Relaxed surfaces of CsBaBi2Nb3O12 (R32)

Miller indices refer to the conventional cell with roughly a = 7.6 Å, c = 21.2 Å. A slab's termination, or an adsorbate's site, needn't be the most stable one. Unless it was free, the lattice is the bulk crystal's, which may come from another functional.

A (0001) slab (4 Ba, 8 Bi, 4 Cs, 12 Nb and 48 O atoms), relaxed in PBEsol:
76
Lattice="7.5406 0 0 0 13.0606 0 0 0 30.3381" pbc="T T F"
Cs 0.008 0.025 8.66
Bi 7.518 4.441 8.762
Bi 3.788 10.807 8.751
O 0.084 2.627 9.747
O 2.201 11.666 9.74
O 5.265 11.833 9.747
O 5.935 5.171 9.821
O 1.463 5.371 9.809
O 3.899 9.081 9.813
O 1.43 0.8 11.334
O 6.145 0.842 11.347
O 7.53 11.43 11.368
Ba 3.775 2.207 11.534
O 3.752 4.873 11.451
O 2.322 7.382 11.468
O 5.219 7.372 11.485
Ba 7.537 8.697 11.566
Nb 7.432 2.209 11.705
Nb 1.95 5.357 11.71
Nb 5.699 5.562 11.731
Nb 3.651 8.689 11.73
Nb 5.712 11.878 11.718
Nb 1.958 12.069 11.703
O 1.441 3.532 11.979
O 6.11 3.509 12.014
O 7.514 5.997 12.03
O 2.353 10.066 11.985
O 5.207 10.094 12.016
O 3.769 12.564 11.966
O 0.119 1.754 13.615
O 1.486 12.121 13.611
O 5.982 12.292 13.624
O 5.227 5.553 13.669
O 2.183 5.728 13.653
O 3.851 8.302 13.664
Bi 0.017 0.011 14.682
Bi 3.751 6.53 14.704
Cs -0.001 4.365 15.153
Cs 3.77 10.873 15.185
Bi 7.521 8.707 15.634
Bi 3.787 2.166 15.656
O 3.889 0.423 16.723
O 2.212 2.945 16.714
O 5.257 3.116 16.727
O 0.08 6.936 16.674
O 5.954 9.509 16.685
O 1.457 9.684 16.669
O 1.437 5.144 18.322
O 3.744 9.241 18.308
O 2.34 11.728 18.324
O 7.54 2.673 18.372
O 6.124 5.171 18.353
O 5.211 11.706 18.36
Nb 5.729 3.169 18.635
Nb 1.942 3.36 18.62
Nb 7.422 6.549 18.608
Nb 1.929 9.675 18.607
Nb 5.72 9.88 18.628
Nb 3.662 13.029 18.633
Ba 3.767 6.541 18.772
Ba 0.005 13.031 18.804
O 1.448 7.865 18.853
O 6.093 7.856 18.87
O 7.522 10.364 18.887
O 2.375 1.335 18.991
O 5.2 1.377 19.004
O 3.76 3.807 18.97
O 0.128 6.156 20.525
O 5.233 9.867 20.529
O 2.165 10.067 20.517
O 1.495 3.404 20.591
O 5.971 3.571 20.598
O 3.854 12.61 20.591
Bi 0.017 4.431 21.587
Bi 3.748 10.796 21.576
Cs 3.779 2.152 21.678

A (01-12) slab (2 Ba, 4 Bi, 2 Cs, 6 Nb and 24 O atoms), relaxed in PBEsol with the first 16 atoms held:
38
Lattice="7.5406 0 0 0 8.2256 0 0 0 27.8344" pbc="T T F"
Bi 0 4.058 11.685
O 7.525 7.705 12.012
Nb 5.715 7.208 12.246
Nb 1.944 7.1 12.42
O 3.755 6.603 12.655
Bi 3.77 2.024 12.982
O 2.191 0.724 13.1
O 5.243 0.626 13.256
O 0.106 4.008 13.731
O 1.439 6.4 14.104
O 6.117 6.386 14.126
Cs 0 1.313 15.104
Ba 3.77 5.426 15.104
Nb 7.422 5.426 15.104
O 1.439 4.452 16.103
O 6.117 4.466 16.081
O 4.597 0.774 8.3
O 1.942 1.777 9.025
Ba 7.464 0.389 9.563
Cs 3.726 5.093 9.65
Nb 3.46 0.939 9.67
O 2.347 7.744 10.439
O 5.118 7.922 10.652
O 4.044 2.302 10.94
O 1.493 5.425 11.434
O 5.972 5.37 11.505
O 0.141 6.798 16.525
O 5.152 2.033 17.014
O 3.729 4.398 17.507
Nb 1.918 3.978 17.839
Nb 5.732 3.769 18.001
O 7.527 3.346 18.112
O 2.318 2.133 18.281
Bi 4.151 1.227 18.625
Bi 0.002 6.858 18.58
O 5.941 5.573 18.677
O 1.511 5.458 18.954
O 5.012 2.881 19.556

A (11-23) slab (4 Ba, 8 Bi, 4 Cs, 12 Nb and 48 O atoms), relaxed in PBEsol with the first 28 atoms held:
76
Lattice="8.2256 0 0 3.4563 12.595 0 0 0 29.0174" pbc="T T F"
Cs 4.769 0.948 12.155
Nb 0.656 1.055 12.207
Nb 2.33 7.155 12.207
Bi 7.514 9.224 12.402
O 11.364 11.812 12.42
O 4.18 6.634 12.71
O 2.935 9.094 12.703
O 8.815 10.695 12.99
O 2.074 0.249 13.342
O 7.922 1.797 13.659
Nb 10.664 10.617 13.71
Ba 8.882 4.334 13.814
O 9.856 6.868 13.942
O 7.465 8.229 14.193
O 5.456 2.199 14.825
O 4.083 10.596 14.824
O 10.059 12.197 14.939
O 9.842 9.428 15.221
Bi 5.481 12.039 15.226
Nb 7.1 1.331 15.525
Cs 4.769 7.72 15.473
Nb 8.882 7.826 15.525
Bi 4.058 3.401 15.719
O 7.908 5.988 15.737
O 0.724 0.81 16.027
O 7.705 3.271 16.02
O 5.359 4.871 16.308
O 2.074 7.021 16.659
Bi 9.076 12.176 7.596
O 4.927 7.209 7.872
O 3.701 0.084 7.974
O 0.433 1.306 8.049
O 4.743 11.259 8.273
Nb 1.895 0.271 8.763
Cs 8.445 6.821 8.905
O 3.184 5.013 9.004
Bi 7.43 2.63 9.107
O 9.416 10.97 9.085
Nb 4.315 6.482 9.333
O 2.77 2.189 9.426
O 8.848 4.022 9.615
Nb 2.445 3.711 10.339
O 5.884 5.974 10.342
O 3.245 7.704 10.268
Ba 3.374 10.341 10.292
O 1.576 0.041 10.572
O 7.484 1.544 10.836
O 4.152 3.819 11.376
O 8.943 8.019 11.473
O 1.906 5.449 11.56
O 1.627 2.684 11.878
Bi 5.468 5.134 12.228
O 7.979 8.53 17.037
Nb 7.281 4.786 17.084
Ba 9.371 11.028 17.187
O 6.393 1.078 17.268
O 6.682 11.685 17.425
O 3.721 2.411 17.531
O 8.807 4.664 18.185
O 6.733 6.433 18.261
O 6.367 3.467 18.499
Bi 2.278 6.052 18.49
O 5.802 9.379 18.735
Cs 0.988 1.748 18.79
Nb 5.075 2.047 18.788
Nb 7.479 8.084 18.966
Nb 6.875 11.328 19.198
O 4.767 0.212 19.377
O 9.145 7.355 19.401
O 8.214 9.941 19.415
O 3.908 7.082 19.777
O 4.461 2.916 20.237
Ba 5.658 5.247 20.263
O 5.458 11.652 20.253
Bi 4.755 8.844 20.466
O 6.577 7.732 20.698

A (10-11) slab (2 Ba, 4 Bi, 2 Cs, 6 Nb and 24 O atoms), relaxed in PBEsol with the first 13 atoms held:
38
Lattice="7.5406 0 0 -3.7703 7.3106 0 0 0 29.0196" pbc="T T F"
Nb 1.944 3.625 12.574
Cs 0 0 12.672
Nb -1.826 3.686 12.77
O -0.015 3.54 13.299
O 5.243 1.848 13.357
O 2.191 1.903 13.532
O 2.347 4.513 14.424
O 5.209 4.505 14.399
Bi 3.77 1.144 14.596
O 3.876 6.593 15.611
Ba 0 4.628 15.789
Nb 3.652 4.628 15.789
O 3.876 2.662 15.968
O 0.002 2.383 8.347
O 4.832 3.639 8.467
Ba 2.321 3.517 8.817
Nb -1.105 3.427 9.298
O 0.048 5.019 9.331
Bi 0.004 6.407 10.915
O 6.067 2.748 11.001
O 1.53 2.825 10.992
O -1.546 5.433 11.834
O 1.485 5.52 12.001
O 3.771 3.9 12.237
Bi 0.008 0.954 16.764
O 2.322 4.806 17.201
O -2.303 4.677 17.288
O 5.941 0.319 17.885
O 1.531 0.391 18.092
O -0.045 5.973 18.07
Nb -1.851 5.889 18.608
Nb 1.975 5.927 18.835
Cs 3.763 2.297 18.97
O 3.756 5.817 19.292
O 1.409 4.184 19.759
O -1.437 5.211 20.36
O 1.186 6.772 20.452
Bi 0.396 5.057 21.314

A (21-31) slab (5 Ba, 10 Bi, 5 Cs, 15 Nb and 60 O atoms), relaxed in PBEsol with the first 38 atoms held:
95
Lattice="8.2256 0 0 -2.1433 17.0443 0 0 0 28.5457" pbc="T T F"
O 5.53 1.362 12.045
O 5.456 7.531 12.048
Nb 1.969 17.018 12.13
Cs 0 0 12.246
Nb 7.1 8.62 12.284
O 0.724 9.338 12.374
O 0.552 15.729 12.653
O 4.083 3.928 12.865
O 4.248 14.026 12.915
Bi 0.602 13.71 13.002
O -0.303 6.876 13.093
O 3.139 1.293 13.428
Nb 2.439 3.047 13.548
O 1.616 4.969 13.525
Ba 5.426 11.641 13.471
O 0.589 2.438 13.939
Bi 2.024 9.572 13.941
O 2.943 16.388 13.87
O 6.603 9.249 13.998
O 2.074 7.6 14.497
O 2 13.768 14.499
Nb 0.656 6.211 14.582
Cs 4.769 6.237 14.697
Nb 3.643 14.857 14.735
O 5.493 15.575 14.826
O 7.465 4.922 15.104
O 0.626 10.165 15.316
O 2.935 3.219 15.366
Bi 7.514 2.903 15.453
O 4.466 13.113 15.544
Ba 4.113 0.834 15.923
O -0.317 7.531 15.879
Nb -1.017 9.284 15.999
O 6.386 11.207 15.976
O 1.63 5.581 16.321
O 5.359 8.676 16.391
O 3.147 15.487 16.449
Bi -1.432 15.809 16.392
O -0.226 7.085 7.684
O 4.296 11.536 8.27
Bi 5.052 13.584 8.306
O 2.386 1.166 8.425
O 6.559 9.615 8.591
Nb 6.946 7.783 8.869
Ba 1.318 15.952 9.002
O 5.355 6.746 9.117
O 3.071 13.909 9.078
O 1.463 3.821 9.164
O 6.601 12.303 9.314
Cs 1.43 11.016 9.473
Nb 5.417 10.855 9.619
Nb 2.504 2.452 9.725
O 4.291 3.132 9.831
O 4.074 9.367 10.017
O 5.315 14.568 10.228
O -0.38 7.682 10.52
Bi 4.011 7.415 10.559
O 3.02 0.634 10.798
Ba 0.73 5.25 11.043
O 4.401 12.032 11.014
Nb 3.744 13.849 11.069
O 2.893 15.776 11.069
O 6.418 10.129 11.387
O 1.839 13.256 11.438
Bi 5.496 3.335 11.486
O 1.849 2.896 11.616
O -1.376 13.867 16.927
O 0.616 3.018 17.026
Nb 2.324 4.012 17.1
Nb 5.416 12.452 17.063
Cs 1.329 12.619 17.247
O 4.11 4.692 17.514
Bi 3.782 9.12 17.719
O 4.063 11.28 17.665
O 5.441 16.473 17.837
O -0.448 9.349 17.895
O 2.927 2.121 17.981
O 5.384 0.803 18.284
Ba 0.509 6.865 18.261
O 4.406 13.895 18.266
Nb 3.808 15.585 18.366
O 1.754 15.35 18.682
O 2.895 7.259 18.768
O 6.518 11.919 18.772
O 1.851 4.589 18.975
Nb 4.147 1.693 19.319
O 5.139 9.103 19.339
Nb 6.716 10.16 19.31
Bi 3.753 5.48 19.442
Cs -0.075 1.767 19.574
O 4.859 3.168 20.045
O 3.782 15.919 20.304
O 3.349 0.559 20.639
Bi 1.766 15.579 20.72
O -0.62 9.975 20.796

A (02-21) slab (4 Ba, 8 Bi, 4 Cs, 12 Nb and 48 O atoms), relaxed in PBEsol with the first 33 atoms held:
76
Lattice="7.5406 0 0 -3.7703 14.1268 0 0 0 29.9075" pbc="T T F"
O 3.876 0.935 12.634
Bi 3.77 12.943 12.723
O -0.015 10.221 12.829
O 1.473 7.916 13.157
Nb -1.826 9.856 13.239
Ba 0 2.777 13.341
Nb 3.652 2.777 13.341
O -1.579 7.888 13.339
O 2.191 11.793 13.342
Nb 1.944 9.825 13.442
O -2.297 11.764 13.524
O 3.755 9.46 13.852
O 3.876 4.619 14.048
Bi 0 6.738 13.958
O 2.347 2.277 14.616
O 5.209 2.273 14.642
Cs 0 13.121 14.954
O -1.423 9.837 15.291
O 1.439 9.841 15.265
Bi 3.77 5.376 15.949
O 0.106 7.495 15.86
O -0.015 2.654 16.055
O 1.473 0.35 16.384
Nb 5.715 2.29 16.466
O 5.961 0.322 16.565
O 2.191 4.226 16.568
Nb -0.118 9.337 16.567
Ba 3.77 9.337 16.567
Nb 1.944 2.258 16.668
O 5.243 4.198 16.75
O 3.755 1.893 17.078
Bi 3.77 13.298 17.185
O 0.106 11.18 17.274
Bi 0.389 4.705 8.096
O 1.189 2.799 8.207
Cs -3.747 14.041 8.398
O 4.496 9.944 8.847
O 6.108 4.184 8.928
O 1.926 11.244 9.288
O 3.755 3.254 9.684
O 5.29 1.018 9.921
O 1.385 4.895 9.889
Nb 1.978 2.963 10.049
O 2.189 1.005 10.126
Nb 3.47 10.625 10.137
Nb 5.676 2.871 10.261
Ba -0.01 9.971 10.265
O -0.051 2.551 10.705
O 4.111 12.371 10.752
Bi -0.001 14.032 10.866
O 2.357 9.589 11.354
O -2.394 9.878 11.467
Cs 3.685 6.701 11.666
O 2.31 3.223 12.005
O 5.235 3.371 11.987
O 1.476 8.725 17.819
O -1.442 8.81 17.795
O 1.35 2.263 18.386
Cs -0.097 5.452 18.375
O 6.144 2.462 18.468
O -3.57 13.919 19.129
O 3.73 9.305 19.153
Bi -0.012 12.003 19.185
Nb 1.912 9.03 19.614
Ba 3.639 2.128 19.742
O 5.12 6.933 19.679
Nb -0.312 1.529 19.822
O -1.582 10.823 19.752
Nb -1.819 8.914 19.859
O 1.487 10.826 20.019
O -0.021 8.536 20.079
O 5.701 1.216 20.787
O 2.332 7.572 20.8
O 0.921 2.235 20.923
Bi 4.152 6.886 21.504
O 5.032 8.765 21.649

A (10-14) slab (3 Ba, 6 Bi, 3 Cs, 9 Nb and 36 O atoms), relaxed in PBEsol with the first 29 atoms held:
57
Lattice="7.5406 0 0 0 11.1589 0 0 0 30.8348" pbc="T T F"
O 5.209 5.669 12.435
O 2.347 5.69 12.452
Bi 3.77 10.103 12.564
O 5.243 2.883 13.056
O 2.191 3.026 13.171
Cs 0 0.968 13.52
Ba 0 6.547 13.52
Nb 3.652 6.547 13.52
O 2.191 10.068 13.87
O 5.243 10.212 13.985
Bi 3.77 2.991 14.476
O 2.347 7.405 14.589
O 5.209 7.426 14.605
O 3.876 5.017 14.766
O 7.525 8.841 14.978
Nb 5.715 9.015 15.498
Nb 1.944 9.175 15.626
O 3.755 9.349 16.147
O 0.106 2.014 16.358
O 1.439 10.765 16.52
O 6.117 10.785 16.536
Bi 0 4.04 16.648
O 1.473 7.979 17.14
O 5.961 8.122 17.255
Ba 3.77 0.484 17.604
Nb 7.422 0.484 17.604
Cs 3.77 6.063 17.604
O 5.961 4.005 17.954
O 1.473 4.148 18.069
O 0.185 2.951 7.992
Bi 0.023 4.974 8.421
O 5.861 0.669 8.54
O 1.179 0.3 9.124
Nb 7.353 1.498 9.198
Ba 3.653 1.519 9.504
O 5.975 4.886 9.721
Cs 3.816 6.771 9.732
O 1.488 5.134 9.846
O 6.191 2.262 10.649
O 1.31 2.425 10.562
O 3.741 3.754 10.881
Nb 1.899 3.926 11.425
Nb 5.735 4.004 11.521
O 7.524 4.328 12.086
O 3.866 8.082 12.25
Bi 7.537 8.099 18.579
O 6.078 1.343 18.651
O 1.474 1.248 18.785
O 0.075 10.131 18.804
O 3.711 2.742 18.949
Nb 1.902 2.915 19.465
Nb 5.745 3.054 19.685
O 7.531 3.175 20.103
O 5.001 4.684 20.536
O 5.111 2.099 21.294
O 2.337 3.36 21.286
Bi 4.162 3.704 22.176

A (01-15) slab (3 Ba, 6 Bi, 3 Cs, 9 Nb and 36 O atoms), relaxed in PBEsol with the first 23 atoms held:
57
Lattice="7.5406 0 0 3.7703 12.9292 0 0 0 28.953" pbc="T T F"
O 5.243 3.698 12.066
O 2.191 3.544 12.165
O 6.117 6.299 12.337
O 8.979 6.277 12.351
O 3.876 1.396 13.542
Nb 1.944 4.923 13.572
O 3.755 5.472 13.573
Cs 7.541 11.302 13.628
O 7.525 4.202 13.682
Nb 5.715 4.751 13.683
O 7.647 8.278 13.713
O 2.347 3.374 14.919
O 5.209 3.397 14.904
O 5.961 6.13 15.09
O 9.014 5.975 15.189
Bi 3.77 9.749 15.24
Nb 3.652 2.088 15.39
Ba 7.541 2.088 15.39
Bi 7.541 7.356 15.541
O 5.243 11.13 15.591
O 9.732 10.976 15.69
O 2.347 0.802 15.862
O 5.209 0.78 15.876
Bi 7.513 8.071 8.169
O 8.992 9.486 8.503
O 5.911 9.255 8.654
O 5.014 12.082 9.365
O 7.702 7.094 9.979
O 3.698 9.662 10.22
Nb 9.443 10.195 10.214
Nb 5.7 10.448 10.161
O 7.483 10.88 10.296
Cs 7.553 4.216 10.432
O 9.815 12.028 10.722
Bi 4.116 12.907 11.059
O 6.078 8.869 11.447
O 9.006 8.994 11.55
Bi 3.777 2.283 11.728
Nb 7.405 7.614 11.923
O 5.044 11.317 11.935
Ba 3.765 7.661 12.017
O 4.079 8.611 16.947
O 7.512 0.02 17.05
Cs 3.667 5.732 17.125
O 3.82 2.825 17.215
Nb 5.635 12.19 17.249
Nb 9.472 12.368 17.203
O 7.506 11.663 17.258
O 5.091 10.805 18.329
O 2.181 0.616 18.639
O 9.877 10.949 18.587
O 5.228 0.59 18.691
Nb 3.463 9.318 18.666
O 9.445 8.309 18.793
Bi 3.706 1.896 19.07
Ba 7.484 9.874 19.097
O 4.54 8.739 19.955
